Relaxed surfaces of TlGeO3 (Pm-3m)

Miller indices refer to the conventional cell with roughly a = 3.8 Å. A slab's termination, or an adsorbate's site, needn't be the most stable one. Unless it was free, the lattice is the bulk crystal's, which may come from another functional.

A (310) slab (18 Ge, 54 O and 18 Tl atoms), relaxed in r2SCAN+rVV10 with the first 34 atoms held:
90
Lattice="7.5813 0 0 0 11.9871 0 0 0 25.1884" pbc="T T F"
O 1.895 1.798 10.796
O 5.686 1.798 10.796
O 1.895 7.792 10.796
O 5.686 7.792 10.796
O 0 0 11.395
Ge 1.895 0 11.395
O 3.791 0 11.395
Ge 5.686 0 11.395
Tl 0 5.994 11.395
Tl 3.791 5.994 11.395
O 1.895 4.195 11.995
O 5.686 4.195 11.995
O 1.895 10.189 11.995
O 5.686 10.189 11.995
Tl 0 2.397 12.594
Tl 3.791 2.397 12.594
O 0 8.391 12.594
Ge 1.895 8.391 12.594
O 3.791 8.391 12.594
Ge 5.686 8.391 12.594
O 1.895 0.599 13.194
O 5.686 0.599 13.194
O 1.895 6.593 13.194
O 5.686 6.593 13.194
O 0 4.795 13.793
Ge 1.895 4.795 13.793
O 3.791 4.795 13.793
Ge 5.686 4.795 13.793
Tl 0 10.788 13.793
Tl 3.791 10.788 13.793
O 1.895 2.997 14.392
O 5.686 2.997 14.392
O 1.895 8.99 14.392
O 5.686 8.99 14.392
Tl 0.04 5.185 7.027
Tl 3.751 5.185 7.027
O 1.895 0.856 7.308
O 1.895 6.695 7.351
O 1.895 9.583 7.356
O 4.165 11.717 7.647
O 7.207 11.717 7.647
O 5.686 9.187 7.839
Ge 1.895 11.17 7.779
Ge 5.686 10.93 8.005
O 5.686 6.124 8.339
Tl 0.103 1.834 8.357
Tl 3.688 1.834 8.357
O 5.686 2.795 8.352
O 1.895 3.186 8.442
Ge 5.686 7.736 8.918
Ge 1.895 7.238 8.995
O 0.087 7.974 9.058
O 3.704 7.974 9.058
O 1.895 5.515 9.696
O 1.895 11.144 9.651
O 5.686 11.017 9.785
O 3.902 3.713 9.984
O 7.47 3.713 9.984
Ge 5.686 3.434 10.2
Ge 1.895 3.733 10.187
Tl 0.086 9.696 10.393
Tl 3.705 9.696 10.393
Tl 3.876 7.086 14.796
Tl 7.495 7.086 14.796
Ge 5.686 1.062 15.002
Ge 1.895 1.361 14.988
O 0.111 1.082 15.205
O 3.679 1.082 15.205
O 1.895 5.765 15.403
O 5.686 5.638 15.538
O 5.686 11.267 15.492
O 3.878 8.807 16.13
O 7.494 8.807 16.13
Ge 5.686 9.544 16.193
Ge 1.895 9.046 16.271
O 5.686 1.609 16.746
O 1.895 2 16.837
Tl 3.893 2.961 16.831
Tl 7.479 2.961 16.831
O 1.895 10.658 16.849
Ge 1.895 5.851 17.184
O 1.895 7.595 17.349
Ge 5.686 5.612 17.409
O 0.374 5.065 17.542
O 3.417 5.065 17.542
O 5.686 7.199 17.832
O 5.686 10.087 17.837
O 5.686 3.939 17.881
Tl 3.83 11.597 18.162
Tl 7.542 11.597 18.162

A (310) slab (9 Ge, 27 O and 9 Tl atoms), relaxed in r2SCAN+rVV10 with the first 20 atoms held:
45
Lattice="3.7907 0 0 0 11.9871 0 0 0 24.5891" pbc="T T F"
O 0 3.596 10.197
Ge 1.895 3.596 10.197
Tl 0 9.59 10.197
O 1.895 1.798 10.796
O 1.895 7.792 10.796
O 0 0 11.395
Ge 1.895 0 11.395
Tl 0 5.994 11.395
O 1.895 4.195 11.995
O 1.895 10.189 11.995
Tl 0 2.397 12.594
O 0 8.391 12.594
Ge 1.895 8.391 12.594
O 1.895 0.599 13.194
O 1.895 6.593 13.194
O 0 4.795 13.793
Ge 1.895 4.795 13.793
Tl 0 10.788 13.793
O 1.895 2.997 14.392
O 1.895 8.99 14.392
O 1.895 6.836 6.866
O 1.895 0.947 6.968
O 1.895 9.911 6.983
Ge 1.895 8.316 7.632
Tl 0 5.373 7.805
Ge 1.895 11.437 7.892
Tl 0 1.944 7.952
O 0 11.658 8.181
O 1.895 3.102 8.396
O 0 8.333 8.384
O 1.895 10.934 9.683
O 1.895 5.419 9.831
Tl 0 7.26 14.893
O 0 1.051 14.963
Ge 1.895 1.229 15.124
O 1.895 6.209 15.781
O 0 9.326 15.979
O 1.895 11.326 16.007
Ge 1.895 9.585 16.13
Tl 0 3.558 16.711
O 1.895 1.799 16.822
Ge 1.895 6.748 17.571
O 1.895 8.521 17.552
Tl 0 0.227 17.781
O 0 6.349 17.85

A (110) slab (12 Ge, 36 O and 12 Tl atoms), relaxed in r2SCAN+rVV10 with the first 26 atoms held:
60
Lattice="3.7907 0 0 0 10.7216 0 0 0 30.4824" pbc="T T F"
O 0 0 12.561
Ge 1.895 0 12.561
Tl 0 2.68 12.561
O 0 5.361 12.561
Ge 1.895 5.361 12.561
Tl 0 8.041 12.561
O 1.895 1.34 13.901
O 1.895 4.021 13.901
O 1.895 6.701 13.901
O 1.895 9.381 13.901
Tl 0 0 15.241
O 0 2.68 15.241
Ge 1.895 2.68 15.241
Tl 0 5.361 15.241
O 0 8.041 15.241
Ge 1.895 8.041 15.241
O 1.895 1.34 16.581
O 1.895 4.021 16.581
O 1.895 6.701 16.581
O 1.895 9.381 16.581
O 0 0 17.922
Ge 1.895 0 17.922
Tl 0 2.68 17.922
O 0 5.361 17.922
Ge 1.895 5.361 17.922
Tl 0 8.041 17.922
Tl 0 8.194 6.501
O 1.895 9.741 6.69
O 0 1.142 6.844
Ge 1.895 0.69 7.057
O 1.895 6.836 8.478
O 1.895 3.925 8.638
Tl 0 5.284 8.698
O 1.895 0.967 8.829
O 0 8.507 9.461
Ge 1.895 2.677 9.936
Ge 1.895 7.916 9.906
Tl 0 0.031 9.967
O 0 2.385 10.022
O 1.895 9.515 10.931
O 1.895 6.653 11.147
O 1.895 1.301 11.299
O 1.895 3.834 11.406
O 1.895 3.834 19.076
O 1.895 1.301 19.184
O 1.895 6.653 19.335
O 1.895 9.515 19.552
Tl 0 0.031 20.515
O 0 2.385 20.461
Ge 1.895 2.677 20.546
Ge 1.895 7.916 20.577
O 0 8.507 21.021
O 1.895 0.967 21.653
O 1.895 3.925 21.844
Tl 0 5.284 21.784
O 1.895 6.836 22.004
Ge 1.895 0.69 23.425
O 0 1.142 23.639
O 1.895 9.741 23.792
Tl 0 8.194 23.982

A (210) slab (7 Ge, 21 O and 7 Tl atoms), relaxed in r2SCAN+rVV10 with the first 15 atoms held:
35
Lattice="3.7907 0 0 0 8.4762 0 0 0 25.419" pbc="T T F"
O 1.895 2.543 10.59
Tl 0 6.781 10.59
O 0 0.848 11.438
Ge 1.895 0.848 11.438
O 1.895 5.086 11.438
Tl 0 3.39 12.286
O 1.895 7.629 12.286
O 1.895 1.695 13.133
O 0 5.933 13.133
Ge 1.895 5.933 13.133
Tl 0 0 13.981
O 1.895 4.238 13.981
O 0 2.543 14.829
Ge 1.895 2.543 14.829
O 1.895 6.781 14.829
Tl 0 5.495 6.645
O 1.895 1.245 6.885
Tl 0 2.327 7.52
O 1.895 6.653 7.574
O 1.895 3.66 8.096
Ge 1.895 8.321 8.056
O 0 0.167 8.227
O 0 4.706 9.614
Ge 1.895 4.118 9.823
O 1.895 8.165 9.901
O 1.895 0.742 15.369
Tl 0 5.172 15.62
O 0 7.879 16.493
Ge 1.895 7.728 16.609
O 1.895 3.113 16.687
Tl 0 1.653 17.551
O 1.895 6.126 17.611
O 1.895 0.526 18.008
Ge 1.895 4.414 18.014
O 0 3.873 18.494

A (221) slab (18 Ge, 54 O and 18 Tl atoms), relaxed in r2SCAN+rVV10 with the first 34 atoms held:
90
Lattice="5.3608 0 0 0 16.0824 0 0 0 25.772" pbc="T T F"
Tl 0 1.787 10.991
O 2.68 1.787 10.991
O 0 9.828 10.991
Tl 2.68 9.828 10.991
Ge 2.68 3.574 11.622
O 1.34 7.594 11.622
O 4.021 7.594 11.622
Ge 0 11.615 11.622
O 1.34 15.636 11.622
O 4.021 15.636 11.622
Tl 0 5.361 12.254
O 2.68 5.361 12.254
O 0 13.402 12.254
Tl 2.68 13.402 12.254
O 1.34 3.127 12.886
O 4.021 3.127 12.886
Ge 2.68 7.148 12.886
O 1.34 11.168 12.886
O 4.021 11.168 12.886
Ge 0 15.189 12.886
O 0 0.893 13.518
Tl 2.68 0.893 13.518
Tl 0 8.935 13.518
O 2.68 8.935 13.518
Ge 0 2.68 14.15
O 1.34 6.701 14.15
O 4.021 6.701 14.15
Ge 2.68 10.722 14.15
O 1.34 14.742 14.15
O 4.021 14.742 14.15
O 0 4.467 14.781
Tl 2.68 4.467 14.781
Tl 0 12.509 14.781
O 2.68 12.509 14.781
Tl 0 6.877 6.808
O 0 16.067 6.832
Tl 2.68 3.369 7.05
Tl 0 10.773 7.567
O 1.38 12.667 7.905
O 3.981 12.667 7.905
Tl 0 14.257 7.925
O 0 2.868 7.952
Ge 2.68 8.946 7.953
Ge 0 1.138 8.131
O 1.323 5.186 8.083
O 4.037 5.186 8.083
O 1.349 8.06 9.035
O 4.012 8.06 9.035
O 2.68 10.472 8.972
Ge 0 4.432 9.096
O 1.309 0.737 9.224
O 4.052 0.737 9.224
Ge 2.68 12.661 9.184
Tl 2.68 6.165 9.508
O 2.68 14.487 9.46
O 0 6.045 10.206
Ge 2.68 0.016 10.274
Ge 0 7.962 10.332
O 1.263 3.8 10.393
O 4.098 3.8 10.393
O 1.452 12.213 10.579
O 3.909 12.213 10.579
O 1.229 10.124 15.193
O 4.132 10.124 15.193
O 1.418 2.454 15.379
O 3.943 2.454 15.379
Ge 2.68 14.375 15.44
Ge 0 6.238 15.498
O 2.68 0.209 15.566
Tl 0 0.089 16.264
O 0 7.85 16.312
O 1.371 5.518 16.548
O 3.989 5.518 16.548
Ge 0 9.676 16.588
Ge 2.68 1.823 16.676
O 1.332 14.277 16.737
O 4.029 14.277 16.737
O 0 11.865 16.8
Ge 2.68 5.117 17.641
O 1.357 1.068 17.689
O 4.004 1.068 17.689
O 2.68 3.386 17.82
Tl 2.68 8.08 17.847
Ge 0 13.39 17.819
O 1.301 9.67 17.867
O 4.06 9.67 17.867
Tl 2.68 11.563 18.205
Tl 0 2.885 18.722
O 2.68 6.27 18.94
Tl 2.68 15.46 18.964
